Relaxed point defects in HgCd4S5 (R3m)

Each is one defect in a periodic cell, named by the atoms that it adds and removes. Nearby atoms may have rearranged, and its site needn't be the most stable one. Unless it was free, the lattice is the bulk crystal's, which may come from another functional.

One interstitial Cd atom (Cd29Hg7S35), relaxed in r2SCAN+rVV10 with the lattice free:
71
Lattice="10.3447 3.6025 0.0271 2.0699 10.805 0.0717 16.5584 19.3233 17.2804" pbc="T T T"
Hg 6.06 10.796 0.104
Hg 10.355 10.803 0.081
Hg 6.684 5.469 1.031
S 4.135 7.326 2.586
S 12.35 7.354 2.568
S 6.163 10.963 2.618
S 10.326 10.999 2.611
S 12.376 14.574 2.589
S 8.24 7.467 2.806
S 8.212 14.603 3.007
Cd 12.386 9.753 3.428
Cd 14.426 13.33 3.444
Cd 8.267 9.848 3.547
Cd 6.101 13.34 3.511
Cd 10.339 13.375 3.528
Cd 12.343 16.97 3.515
Cd 6.177 6.298 3.8
S 12.364 9.704 5.972
S 14.446 13.306 5.994
S 8.254 9.811 6.082
S 10.347 13.339 6.078
S 12.385 16.915 6.068
S 16.486 16.916 6.091
S 8.225 16.978 6.34
Cd 12.397 12.079 6.869
Cd 8.249 12.198 6.933
Cd 14.433 15.678 6.9
Cd 12.362 19.311 6.916
Cd 16.533 12.231 6.956
Cd 10.343 15.714 6.965
Cd 16.46 19.292 6.961
S 12.378 12.065 9.403
S 14.434 15.657 9.431
S 10.315 15.704 9.506
S 18.575 15.746 9.496
S 12.375 19.305 9.462
S 16.484 19.309 9.498
S 18.622 22.967 9.554
Cd 12.376 14.443 10.273
Cd 14.425 18.044 10.265
Cd 12.359 21.696 10.327
Cd 16.554 21.72 10.291
Cd 16.512 14.542 10.359
Cd 18.561 18.134 10.352
Cd 20.666 21.702 10.37
S 12.368 14.393 12.807
S 14.43 17.988 12.797
S 16.589 21.73 12.826
S 18.536 18.116 12.887
S 20.671 21.69 12.917
S 22.718 25.283 12.899
S 18.553 25.324 12.965
Cd 14.521 20.436 13.436
Cd 22.709 20.371 13.651
Cd 20.62 24.102 13.727
Cd 16.498 16.905 13.799
Cd 18.597 20.491 13.773
Cd 16.507 24.066 13.807
Cd 22.67 27.685 13.756
S 25.026 23.913 15.968
S 18.551 20.528 16.311
Hg 22.846 22.728 16.326
S 20.654 24.066 16.284
S 22.655 27.839 16.275
S 24.782 31.096 16.288
S 18.689 27.588 16.41
S 26.886 27.72 16.389
Hg 24.826 26.627 17.149
Hg 18.617 22.838 17.299
Cd 20.802 26.444 17.295
Hg 18.611 29.97 17.316
